Relaxed structures: Pt(001) on HfO2(−111) (baddeleyite structure)

The metal film is strained to fit the substrate, and the learned potential PET-MAD placed it. DFT then relaxed the substrate's upper half and the film's two nearest planes, with the rest of the film rigid.

The substrate's slab alone (36 Hf and 72 O atoms), relaxed in r2SCAN+rVV10:
108
Lattice="-3.4801 6.5133 0 -16.6262 -6.5133 0 0 0 27.5311" pbc="T T F"
O -14.924 -4.924 5.5
O -11.701 1.589 5.5
O -4.999 1.589 5.5
O -11.975 -4.071 5.941
O -8.753 2.442 5.941
O -2.051 2.442 5.941
O -13.44 -0.733 6.031
O -6.738 -0.733 6.031
O -3.516 5.781 6.031
Hf -16.68 -5.011 6.378
O -16.533 -2.896 6.38
O -9.831 -2.896 6.38
Hf -13.458 1.502 6.378
Hf -6.756 1.502 6.378
O -6.609 3.618 6.38
Hf -18.523 -2.125 6.647
Hf -11.821 -2.125 6.647
Hf -8.599 4.388 6.647
O -17.16 -0.54 6.684
O -10.458 -0.54 6.684
O -3.756 -0.54 6.684
Hf -13.57 -5 6.936
Hf -15.222 -1.416 6.925
Hf -8.52 -1.416 6.925
Hf -10.348 1.513 6.936
Hf -3.646 1.513 6.936
Hf -5.298 5.097 6.925
O -13.772 -2.853 7.434
O -10.55 3.661 7.434
O -3.848 3.661 7.434
O -15.055 0.548 7.64
O -8.352 0.548 7.64
O -1.65 0.548 7.64
O -15.509 -5.068 7.983
O -12.287 1.445 7.983
O -5.585 1.445 7.983
O -18.288 -2.422 8.615
O -11.586 -2.422 8.615
O -8.364 4.091 8.615
O -15.507 -1.725 8.985
O -8.805 -1.725 8.985
O -5.583 4.788 8.985
O -13.294 -4.787 9.221
O -10.072 1.727 9.221
O -3.37 1.727 9.221
Hf -13.538 -2.6 9.527
Hf -6.836 -2.6 9.527
Hf -3.614 3.913 9.527
O -13.334 -0.571 9.63
O -6.632 -0.571 9.63
O -3.41 5.942 9.63
Hf -15.278 0.314 9.787
Hf -8.576 0.314 9.787
Hf -1.874 0.314 9.787
Hf -15.268 -5.53 9.957
Hf -12.046 0.984 9.957
Hf -5.344 0.984 9.957
O -17.215 -4.62 10.105
O -13.992 1.893 10.105
O -7.29 1.894 10.105
Hf -17.025 -2.583 10.23
Hf -10.323 -2.583 10.23
Hf -7.101 3.93 10.23
O -17.23 -0.429 10.524
O -10.528 -0.429 10.524
O -3.826 -0.429 10.524
O -15.041 -3.482 10.762
O -11.819 3.031 10.762
O -5.117 3.031 10.762
O -12.264 -2.775 11.138
O -9.042 3.738 11.138
O -2.34 3.738 11.138
O -15.032 -0.135 11.766
O -8.329 -0.135 11.766
O -1.627 -0.135 11.766
O -15.483 -5.76 12.1
O -12.261 0.753 12.1
O -5.559 0.753 12.1
O -16.775 -2.35 12.325
O -10.073 -2.35 12.325
O -6.851 4.163 12.325
Hf -15.319 -3.791 12.814
Hf -16.967 -0.207 12.821
Hf -10.265 -0.206 12.821
Hf -3.563 -0.207 12.821
Hf -12.097 2.723 12.814
Hf -5.395 2.723 12.814
O -13.383 -4.667 13.067
Hf -12.022 -3.08 13.105
O -10.161 1.847 13.067
O -3.459 1.847 13.067
Hf -8.8 3.433 13.105
Hf -2.098 3.433 13.105
O -14.011 -2.311 13.366
O -7.309 -2.311 13.366
Hf -13.858 -0.193 13.368
Hf -7.156 -0.193 13.368
O -4.087 4.203 13.366
Hf -3.934 6.32 13.368
O -17.101 -4.479 13.71
O -13.879 2.035 13.71
O -7.176 2.035 13.71
O -18.569 -1.132 13.813
O -11.867 -1.132 13.813
O -5.165 -1.132 13.813
O -15.615 -0.279 14.253
O -8.912 -0.279 14.253
O -2.21 -0.279 14.253

The strained film alone (72 Pt atoms), relaxed in r2SCAN+rVV10:
72
Lattice="-3.4801 6.5133 0 -16.6262 -6.5133 0 0 0 27.5311" pbc="T T F"
Pt -15.399 -5.536 16.365
Pt -11.898 -3.726 16.365
Pt -14.518 -3.003 16.365
Pt -17.139 -2.279 16.365
Pt -8.396 -1.917 16.365
Pt -11.017 -1.194 16.365
Pt -2.274 -0.832 16.365
Pt -13.638 -0.47 16.365
Pt -4.895 -0.108 16.365
Pt -16.258 0.254 16.365
Pt -7.516 0.616 16.365
Pt -10.136 1.339 16.365
Pt -1.393 1.701 16.365
Pt -12.757 2.063 16.365
Pt -4.014 2.425 16.365
Pt -6.635 3.149 16.365
Pt -9.255 3.872 16.365
Pt -3.133 4.958 16.365
Pt -13.647 -4.63 18.373
Pt -16.268 -3.906 18.373
Pt -10.146 -2.821 18.373
Pt -12.766 -2.097 18.373
Pt -15.387 -1.373 18.373
Pt -6.644 -1.012 18.373
Pt -18.008 -0.65 18.373
Pt -9.265 -0.288 18.373
Pt -0.522 0.074 18.373
Pt -11.886 0.436 18.373
Pt -3.143 0.798 18.373
Pt -14.506 1.16 18.373
Pt -5.764 1.521 18.373
Pt -8.384 2.245 18.373
Pt -11.005 2.969 18.373
Pt -2.262 3.331 18.373
Pt -4.883 4.054 18.373
Pt -7.504 4.778 18.373
Pt -15.396 -5.533 20.404
Pt -11.895 -3.724 20.404
Pt -14.515 -3 20.404
Pt -17.136 -2.276 20.404
Pt -8.393 -1.915 20.404
Pt -11.014 -1.191 20.404
Pt -2.271 -0.829 20.404
Pt -13.635 -0.467 20.404
Pt -4.892 -0.105 20.404
Pt -16.255 0.257 20.404
Pt -7.513 0.618 20.404
Pt -10.133 1.342 20.404
Pt -1.39 1.704 20.404
Pt -12.754 2.066 20.404
Pt -4.011 2.428 20.404
Pt -6.632 3.151 20.404
Pt -9.252 3.875 20.404
Pt -3.13 4.961 20.404
Pt -13.645 -4.628 22.367
Pt -16.266 -3.905 22.367
Pt -10.144 -2.819 22.367
Pt -12.765 -2.095 22.367
Pt -15.385 -1.372 22.367
Pt -6.642 -1.01 22.367
Pt -18.006 -0.648 22.367
Pt -9.263 -0.286 22.367
Pt -0.52 0.076 22.367
Pt -11.884 0.438 22.367
Pt -3.141 0.799 22.367
Pt -14.504 1.161 22.367
Pt -5.762 1.523 22.367
Pt -8.382 2.247 22.367
Pt -11.003 2.97 22.367
Pt -2.26 3.332 22.367
Pt -4.881 4.056 22.367
Pt -7.502 4.78 22.367
